Relaxed structures from a DFT study of a free-standing 1.46 nm diameter [100] nanowire of RhAl (Pm-3m); 38 atoms per repeat

They can include metastable forms, forms that only their symmetry keeps from distorting, and reference structures, such as a clean host or a free molecule. Many lattices were held, and may come from another functional.

A wire (19 Al and 19 Rh atoms), relaxed in PBEsol:
38
Lattice="2.9774 0 0 0 25.1 0 0 -12.55 21.7372" pbc="T F F"
Rh 0 5.428 4.433
Rh 0 8.494 4.387
Al 1.489 6.984 5.644
Al 1.489 10.002 5.606
Al 1.489 3.951 5.69
Rh 0 11.354 7.135
Rh 0 2.643 7.238
Rh 0 5.557 7.228
Rh 0 8.472 7.198
Al 1.489 1.095 8.546
Al 1.489 12.761 8.466
Al 1.489 7.028 8.647
Al 1.489 9.971 8.619
Al 1.489 4.062 8.655
Rh 0 -0.161 10.023
Rh 0 8.536 10.135
Rh 0 11.564 10.119
Rh 0 2.636 10.151
Rh 0 5.565 10.158
Al 1.489 1.051 11.579
Al 1.489 4.054 11.621
Al 1.489 7.037 11.63
Al 1.489 9.984 11.63
Al 1.489 12.768 11.778
Rh 0 -0.208 13.087
Rh 0 2.605 13.066
Rh 0 5.542 13.129
Rh 0 8.489 13.083
Rh 0 11.364 13.108
Al 1.489 1.013 14.595
Al 1.489 4.026 14.564
Al 1.489 7.037 14.578
Al 1.489 10.106 14.7
Rh 0 2.542 15.947
Rh 0 8.514 15.958
Rh 0 5.526 16.158
Al 1.489 3.872 17.354
Al 1.489 7.185 17.363

A wire (19 Al and 19 Rh atoms), relaxed in r2SCAN:
38
Lattice="2.9774 0 0 0 25.1 0 0 -12.55 21.7372" pbc="T F F"
Rh 0 5.418 4.411
Rh 0 8.512 4.367
Al 1.489 6.988 5.623
Al 1.489 10.005 5.606
Al 1.489 3.965 5.69
Rh 0 11.364 7.123
Rh 0 2.628 7.222
Rh 0 5.557 7.218
Rh 0 8.472 7.188
Al 1.489 12.777 8.443
Al 1.489 1.096 8.559
Al 1.489 4.051 8.645
Al 1.489 7.031 8.646
Al 1.489 9.984 8.611
Rh 0 -0.183 10.012
Rh 0 8.545 10.136
Rh 0 11.588 10.11
Rh 0 2.625 10.15
Rh 0 5.561 10.155
Al 1.489 1.031 11.582
Al 1.489 4.053 11.624
Al 1.489 7.042 11.636
Al 1.489 10.002 11.633
Al 1.489 12.777 11.771
Rh 0 -0.225 13.105
Rh 0 2.595 13.066
Rh 0 5.542 13.139
Rh 0 8.496 13.09
Rh 0 11.382 13.112
Al 1.489 1.013 14.598
Al 1.489 4.018 14.577
Al 1.489 7.039 14.596
Al 1.489 10.111 14.705
Rh 0 2.53 15.957
Rh 0 8.518 15.977
Rh 0 5.516 16.182
Al 1.489 3.85 17.37
Al 1.489 7.177 17.371
